Relaxed structures from a DFT study of interstitial H near the interface of HfO2/SiO2 on Si(001)

They can include metastable forms and reference structures, such as a clean host or a free molecule. Learned potentials proposed many of the starting structures, and made any amorphous part.

A periodic cell (H9Hf66O260Si244, charge +1), relaxed in HSE06:
579
Lattice="10.8885 10.8885 0 -10.8885 10.8885 0 1.0762 -0.3654 37.9438" pbc="T T T"
O -2.561 8.105 0.217
O -8.026 13.605 0.162
O 2.863 13.605 0.161
O -2.56 18.993 0.217
Si -1.418 9.257 0.262
Si -6.85 14.729 0.286
Si 4.039 14.729 0.286
Si -1.418 20.145 0.262
Si 1.601 1.72 0.417
Si 2.013 7.044 0.368
Si -6.775 9.381 0.423
Si 4.114 9.382 0.423
Si 1.602 12.608 0.417
Si 2.013 17.932 0.367
Si -3.679 6.964 0.494
Si -3.679 17.853 0.495
Si -1.703 3.564 0.615
Si -3.375 12.675 0.575
Si 7.514 12.675 0.572
Si -1.703 14.452 0.617
Si 0.252 8.138 1.541
Si 0.252 19.026 1.541
Si -8.054 10.934 1.617
Si 2.836 10.934 1.617
Si 3.032 5.452 1.712
Si -5.247 8.184 1.744
Si 5.641 8.185 1.744
Si -2.4 10.895 1.712
Si 8.489 10.895 1.71
Si -5.209 13.66 1.658
Si 5.679 13.658 1.655
Si 3.032 16.34 1.712
Si -2.572 5.375 1.797
Si -2.572 16.264 1.798
Si 0.108 2.752 1.853
Si 0.108 13.641 1.853
Si -1.094 6.783 2.987
Si -9.354 9.523 2.99
Si 1.535 9.524 2.99
Si -3.848 9.561 3.041
Si 7.041 9.562 3.041
Si -6.611 12.257 2.972
Si 4.279 12.257 2.972
Si -1.094 17.673 2.988
Si 1.566 4.149 3.06
Si -6.541 6.79 3.119
Si 4.347 6.791 3.118
Si 1.567 15.038 3.061
Si -1.099 1.281 3.185
Si -3.958 4.096 3.15
Si -1.098 12.17 3.186
Si -3.958 14.987 3.153
Si -2.534 2.697 4.426
Si 0.218 5.478 4.431
Si -7.972 8.18 4.375
Si -2.476 8.152 4.359
Si 2.918 8.181 4.375
Si -5.253 10.904 4.374
Si 5.637 10.906 4.375
Si -7.955 13.618 4.367
Si -2.534 13.586 4.427
Si 2.936 13.618 4.368
Si 0.219 16.368 4.43
Si -2.476 19.043 4.359
Si -5.241 5.454 4.524
Si -10.626 10.824 4.485
Si 0.264 10.825 4.485
Si -5.241 16.346 4.526
Si -6.598 9.531 5.747
Si 4.291 9.534 5.748
Si -1.151 4.08 5.759
Si 4.256 4.071 5.789
Si -3.824 6.819 5.787
Si 1.573 6.835 5.766
Si -1.145 9.484 5.781
Si -9.278 12.249 5.773
Si -3.901 12.24 5.766
Si 1.614 12.249 5.773
Si 6.987 12.243 5.768
Si -1.149 14.969 5.759
Si 4.257 14.959 5.792
Si -3.825 17.714 5.79
Si 1.573 17.724 5.768
Si -1.147 20.375 5.783
Si 0.217 2.715 7.116
Si 2.913 5.461 7.12
Si -5.223 8.171 7.115
Si 5.668 8.183 7.121
Si -7.934 10.893 7.144
Si -2.52 10.872 7.096
Si 2.959 10.896 7.147
Si 8.37 10.878 7.098
Si -5.248 13.605 7.122
Si 0.221 13.606 7.114
Si 5.644 13.609 7.127
Si -2.489 16.327 7.147
Si 2.915 16.351 7.122
Si -2.49 5.435 7.15
Si 0.212 8.146 7.152
Si 0.212 19.037 7.152
Si -1.167 1.351 8.462
Si -3.883 4.071 8.485
Si 1.563 4.104 8.47
Si -6.588 6.798 8.476
Si -1.138 6.793 8.521
Si 4.298 6.803 8.469
Si -9.313 9.518 8.485
Si -3.852 9.52 8.472
Si 1.577 9.518 8.481
Si 7.032 9.541 8.483
Si -1.161 12.235 8.452
Si -6.57 12.253 8.504
Si 4.32 12.26 8.508
Si -3.883 14.957 8.473
Si 1.567 14.992 8.473
Si -1.141 17.685 8.521
Si 2.95 2.767 9.814
Si -5.235 5.435 9.846
Si 5.652 5.434 9.832
Si -7.933 8.169 9.842
Si 2.959 8.171 9.842
Si -5.197 10.873 9.829
Si 0.175 10.856 9.812
Si 11.063 10.858 9.815
Si -2.535 13.579 9.824
Si 8.355 13.585 9.841
Si 2.961 13.666 9.821
Si 0.214 5.426 9.87
Si -2.518 8.159 9.861
Si 8.375 8.177 9.858
Si 5.704 10.909 9.853
Si 0.219 16.323 9.867
Si 1.568 12.259 11.05
Si 1.565 1.368 11.062
Si -1.199 4.074 11.184
Si 4.319 4.094 11.235
Si -3.897 6.803 11.205
Si 1.59 6.81 11.196
Si 6.978 6.82 11.183
Si -6.529 9.517 11.184
Si -1.173 9.518 11.242
Si 4.355 9.537 11.175
Si -3.841 12.189 11.226
Si -1.192 14.95 11.167
Si 1.593 17.698 11.204
Si 9.712 9.529 11.254
Si 7.034 12.239 11.277
Si 4.322 14.985 11.256
Si 0.176 2.642 12.419
Si -7.916 10.961 12.386
Si 2.975 10.975 12.388
Si 0.185 13.531 12.416
Si -2.517 16.392 12.521
Si -2.548 5.451 12.558
Si 2.953 5.481 12.583
Si -5.205 8.165 12.619
Si 0.223 8.153 12.563
Si 5.696 8.195 12.607
Si -5.236 13.531 12.565
Si 5.685 13.615 12.645
Si 2.974 16.398 12.592
Si 0.234 19.057 12.563
Si -2.556 10.816 12.677
Si 8.344 10.846 12.688
Si 1.525 4.027 13.705
Si -9.213 9.6 13.737
Si 1.669 9.599 13.714
Si 1.542 14.919 13.686
Si -3.702 14.805 13.793
Si -1.158 6.803 13.915
Si -6.606 12.179 13.925
Si -1.069 12.157 13.89
Si 4.285 12.205 13.916
Si 9.794 12.207 13.923
Si -1.131 17.697 13.927
Si -6.634 6.914 14.041
Si 4.184 6.986 13.978
Si 7.016 15.006 14.013
Si -3.882 9.458 14.138
Si 7.01 9.477 14.14
H -4.76 15.463 14.835
Si 2.636 2.52 15.062
Si 0.042 5.174 15.06
Si 2.623 13.401 15.059
Si 0.061 16.044 15.055
Si 0.573 0.186 15.154
Si -2.166 2.961 15.179
Si -7.608 8.768 15.214
Si 3.267 8.822 15.216
Si -5.781 10.383 15.225
Si 5.11 10.414 15.224
Si 0.58 11.05 15.151
Si -2.091 13.773 15.186
Si -5.035 5.758 15.307
Si 8.256 7.842 15.443
Si 5.663 6.026 15.459
Si -2.643 7.83 15.454
O 1.584 1.391 15.591
O 1.567 12.27 15.581
O -1.038 14.943 15.643
O -1.047 4.075 15.652
O 7.09 6.701 15.7
O -3.824 6.754 15.755
H 0.834 5.799 16.141
H 0.834 16.668 16.148
O 3.064 3.339 16.401
O 3.024 14.221 16.398
O 0.321 10.24 16.549
O -2.738 13.075 16.502
O 8.163 13.081 16.504
H -5.498 10.822 16.621
H 5.392 10.828 16.626
O 0.325 21.144 16.552
O 2.503 8.672 16.681
O 5.116 16.284 16.709
O 2.496 19.548 16.68
O 5.02 5.613 16.858
O -1.967 8.093 16.931
O -2.007 18.974 16.942
Si 1.288 9.368 17.538
Si 1.291 20.258 17.53
O -4.436 14.531 17.746
Si 2.574 3.376 17.949
Si 2.567 14.28 17.95
O 6.462 14.433 17.889
O -0.849 5.919 17.976
Si 7.85 13.609 18.003
Si -3.075 13.662 17.98
O -0.856 16.823 17.97
O 1.061 3.986 18.064
O 1.045 14.88 18.07
Si 5.304 15.534 18.12
Si 5.285 4.682 18.166
Si -1.096 7.506 18.183
O 0.345 8.243 18.204
Si -1.108 18.406 18.19
O 0.326 19.147 18.194
O -1.676 3.485 18.475
O -8.237 12.779 18.544
O -1.706 14.408 18.452
O 3.816 4.189 18.642
Si -0.396 4.5 18.64
O 2.649 12.797 18.556
O 3.811 15.104 18.615
Si -0.409 15.404 18.637
O -8.926 10.261 18.697
O 1.956 10.275 18.693
O 7.449 12.396 18.963
O -3.537 12.507 18.984
O 5.952 5.542 19.344
O -4.955 5.572 19.285
Si -8.832 11.654 19.526
Si 2.054 11.665 19.527
O -1.875 7.756 19.606
O -1.876 18.652 19.62
O 0.554 1.273 19.888
O 0.555 12.174 19.897
O -4.249 10.137 19.963
O 6.653 10.085 19.979
O -0.183 4.741 20.207
Si -3.398 11.504 20.243
O -0.206 15.639 20.204
Si 7.522 11.444 20.255
O -1.796 11.232 20.38
O 9.117 11.16 20.44
Si -4.516 5.211 20.806
O -7.962 11.505 20.867
O 2.925 11.501 20.866
Si -4.511 16.079 20.868
Si -0.529 11.954 21.049
Si -0.511 1.046 21.057
O -3.074 4.558 21.083
O -3.074 15.421 21.126
Si -1.694 8.005 21.204
Si -1.698 18.897 21.221
Hf -4.898 8.838 21.289
Hf 5.985 8.821 21.32
O 5.27 15.076 21.441
O -4.52 6.689 21.491
O 6.37 6.677 21.527
O -5.625 15.057 21.476
O -0.527 8.965 21.571
O 7.064 12.106 21.642
O -0.528 19.848 21.598
O 3.243 5.784 21.677
O -3.831 12.137 21.65
O 3.245 16.677 21.669
Hf -1.184 4.483 21.828
Hf -1.176 15.38 21.844
O -0.865 2.432 21.892
O -6.736 8.258 21.871
O 4.138 8.252 21.862
O -0.864 13.336 21.897
O -3.038 8.588 22.013
O 7.85 8.583 22.041
O -1.579 6.598 22.058
O -1.586 17.486 22.066
O 1.558 18.622 22.146
O 2.832 3.176 22.189
Si 3.867 4.395 22.22
O 1.545 7.726 22.151
O 2.849 14.063 22.179
Si 3.88 15.288 22.202
O 0.138 0.295 22.338
O 0.087 11.181 22.333
Si 3.007 7.217 22.373
Si 3.018 18.108 22.369
O -5.476 10.286 22.58
O 5.391 10.29 22.586
Hf -7.762 11.951 22.79
Hf 3.136 11.95 22.783
O 0.378 4.828 23.149
Hf 0.681 9.259 23.119
Hf 0.693 20.143 23.128
O 0.388 15.725 23.154
Hf -3.32 6.662 23.317
O -8.301 9.984 23.281
O 2.573 9.987 23.276
Hf -3.311 17.56 23.346
Hf -4.32 11.766 23.539
Hf 6.572 11.76 23.537
O -6.009 12.854 23.584
O 4.888 12.855 23.584
O 1.57 1.839 23.727
O 1.568 12.726 23.704
O -4.425 5.04 23.824
O -4.423 15.933 23.832
O 3.823 4.633 23.868
O -2.043 4.891 23.936
O 3.831 15.522 23.853
Hf -0.464 1.562 23.957
O 3.342 7.247 24.044
O -5.011 7.637 24.043
O 5.871 7.645 24.047
Hf -0.466 12.452 23.956
O -2.493 12.901 24.008
O 8.396 12.899 24.002
O -2.037 15.785 23.955
O 3.349 18.13 24.041
Hf -6.449 9.22 24.129
Hf 4.426 9.227 24.14
Hf 1.826 3.852 24.188
Hf 1.838 14.738 24.179
Hf -0.476 6.06 24.728
O 0.561 7.855 24.654
O -0.254 10.633 24.737
O 10.63 10.631 24.737
Hf -0.465 16.943 24.746
O 0.573 18.736 24.659
O -2.172 7.463 24.777
O -2.158 18.359 24.797
O -4.678 10.181 24.9
O 6.211 10.18 24.899
Hf 5.035 5.95 24.998
Hf -3.4 14.525 25.023
Hf 7.491 14.524 25.017
Hf 5.038 16.834 24.992
O -7.187 11.246 25.067
O 3.703 11.239 25.062
O 0.103 3.086 25.264
O 0.112 13.976 25.259
O 1.362 5.511 25.457
O -4.324 12.594 25.534
O 6.571 12.589 25.535
O 1.375 16.393 25.462
Hf -6.361 13.104 25.718
Hf 4.534 13.101 25.716
O 2.701 3.028 25.899
O 2.707 13.91 25.888
O -5.314 14.924 25.934
O 5.577 14.92 25.927
Hf 2.143 7.34 26.012
O -7.184 8.798 26.025
O 3.699 8.797 26.033
Hf 2.154 18.227 26.014
O -4.197 6.288 26.331
O 6.693 6.291 26.332
O 3.743 6.054 26.51
O -2.288 9.788 26.521
O 8.602 9.788 26.529
O 3.752 16.939 26.51
O -1.113 6.018 26.603
O -1.105 16.904 26.618
Hf -2.595 7.601 26.782
Hf 8.296 7.604 26.797
Hf -0.37 10.449 26.791
Hf 10.522 10.448 26.794
Hf -4.072 10.662 26.763
Hf 6.818 10.662 26.763
O 1.45 0.792 26.86
O -2.911 3.774 26.912
O 1.271 9.141 26.874
Hf -7.876 10.491 26.914
Hf 3.01 10.492 26.918
O 1.45 11.682 26.859
O -2.911 14.664 26.916
O 1.275 20.027 26.874
O -0.966 1.475 27.048
O -0.966 12.366 27.042
Hf 0.928 2.729 27.169
Hf 0.929 13.619 27.163
O -6.203 11.803 27.35
O 4.686 11.801 27.348
O -4.387 8.839 27.565
O 6.502 8.839 27.567
Hf -4.384 4.937 27.9
Hf -4.385 15.826 27.904
O -0.922 7.952 28.021
O -0.921 18.84 28.031
O 1.93 6.919 28.067
O 1.94 17.809 28.068
O -0.511 3.933 28.204
O -3.634 12.046 28.186
O 7.254 12.046 28.188
O -0.509 14.819 28.208
O 2.234 3.805 28.323
O 2.238 14.689 28.319
Hf -2.023 13.404 28.384
Hf 8.865 13.405 28.384
Hf 3.368 5.489 28.494
O -2.87 6.193 28.547
O -5.986 14.582 28.468
O 4.905 14.581 28.463
Hf 3.372 16.375 28.494
O -2.871 17.081 28.553
Hf -0.939 5.877 28.747
O -5.677 6.412 28.849
O 5.209 6.414 28.847
Hf -0.939 16.762 28.757
O -8.121 9.734 28.874
O 2.764 9.735 28.875
O -0.274 10.346 28.87
O 10.62 10.345 28.871
Hf 0.823 8.529 28.977
Hf 0.829 19.416 28.979
Hf -5.299 12.786 29.207
Hf 5.59 12.786 29.207
O 0.918 1.886 29.36
Hf -5.123 8.35 29.396
Hf 5.764 8.351 29.397
O 0.916 12.774 29.361
O -3.596 14.372 29.414
O 7.292 14.373 29.413
O -5.489 10.5 29.65
O 5.397 10.499 29.649
O -7.163 12.412 29.902
O 3.724 12.412 29.901
O 0.169 6.954 30.112
O 0.177 17.839 30.114
Hf 2.353 2.988 30.206
Hf 2.351 13.875 30.204
O -1.628 12.774 30.271
O 9.262 12.774 30.269
O 2.891 5.122 30.378
O -3.514 8.23 30.383
O 7.373 8.23 30.382
O 2.892 16.007 30.376
Hf -7.285 10.382 30.526
Hf 3.602 10.382 30.526
Hf -0.001 11.389 30.585
Hf 10.889 11.39 30.584
O -1.349 4.658 30.766
O -1.349 15.548 30.768
O -6.476 8.499 30.9
O 4.41 8.5 30.901
O 0.899 9.373 30.884
O 0.903 20.261 30.884
O -5.035 13.391 31.249
O 5.853 13.391 31.248
Hf -2.964 14.142 31.404
Hf 7.925 14.142 31.402
O 1.939 0.861 31.607
O 1.939 11.749 31.607
O 1.064 3.7 31.668
O 1.064 14.589 31.668
Si -3.175 8.422 31.947
Si 7.715 8.422 31.946
Si -0.304 4.507 31.977
Si -0.304 15.395 31.979
O 3.513 3.403 32.062
O -3.816 4.932 32.097
Hf 0.272 7.876 32.14
O 3.512 14.29 32.062
O -3.816 15.821 32.097
Hf 0.274 18.764 32.141
O -1.716 7.86 32.201
O -1.714 18.749 32.198
O 2.401 7.226 32.262
O -3.422 9.965 32.329
O 7.467 9.965 32.328
O -1.009 10.998 32.279
O 9.88 10.998 32.278
O 2.403 18.114 32.261
Hf 2.518 5.201 32.46
Si -6.062 13.495 32.515
Si 4.826 13.494 32.514
Hf 2.52 16.089 32.46
O 0.356 5.825 32.617
O -3.07 12.61 32.641
O 7.819 12.61 32.639
O 0.357 16.713 32.619
O -7.68 9.852 32.7
O 3.207 9.852 32.701
O -4.377 7.602 32.766
O 6.513 7.602 32.766
Si -2.476 11.149 32.931
Si 8.414 11.149 32.929
O -6.645 12.018 32.882
O 4.243 12.017 32.881
O 4.735 5.968 32.954
Hf -6.828 7.968 32.963
Hf 4.058 7.968 32.964
Si -8.152 11.372 32.995
Si 2.735 11.373 32.995
O 4.735 16.855 32.953
O -1.103 3.601 33.094
Si -4.506 5.953 33.103
Si 6.383 5.954 33.104
O -1.103 14.489 33.095
O 0.297 8.716 33.938
O -5.461 14.197 33.857
O 5.427 14.197 33.856
O 0.298 19.604 33.938
O 1.918 0.787 34.316
O 1.917 11.677 34.316
O 2.443 5.22 34.421
O 2.444 16.108 34.421
O -3.699 5.849 34.517
O -3.698 16.738 34.518
O -2.619 10.964 34.554
O 8.27 10.964 34.552
Si -0.896 3.44 34.75
O 3.421 7.635 34.822
Si -0.896 14.329 34.751
O 3.422 18.523 34.821
O 0.627 2.886 35.103
O 0.627 13.775 35.105
O 3.488 2.524 35.347
O -1.257 4.908 35.307
O -1.624 7.459 35.259
O -2.085 13.395 35.276
O 3.489 13.412 35.347
O 8.804 13.395 35.275
O -1.257 15.797 35.308
O -1.624 18.348 35.259
Si 2.45 6.47 35.44
Si -0.132 8.136 35.368
Si -5.777 13.674 35.381
Si 5.112 13.674 35.381
Si 2.451 17.358 35.439
Si -0.131 19.024 35.368
Si 1.957 1.949 35.455
Si -2.404 6.06 35.484
O -4.681 12.46 35.523
O 6.208 12.46 35.523
Si 1.957 12.837 35.455
Si -2.404 16.948 35.485
Si -3.07 12.134 35.567
Si 7.819 12.134 35.565
O 0.945 6.992 35.738
O 0.946 17.88 35.736
O -0.085 9.213 36.615
O -5.453 14.674 36.631
O 5.435 14.674 36.63
O -0.084 20.101 36.615
O 1.873 1.249 36.914
O 2.875 5.901 36.904
O 1.873 12.137 36.914
O 2.876 16.789 36.903
O -3.029 5.998 36.982
O -3.029 16.887 36.983
O -2.739 11.677 37.071
O 8.15 11.676 37.069
H -0.145 3.624 37.232
H -5.052 9.59 37.158
H 5.836 9.59 37.157
H -0.145 14.513 37.233
O -6.785 7.887 37.901
O 4.104 7.887 37.901
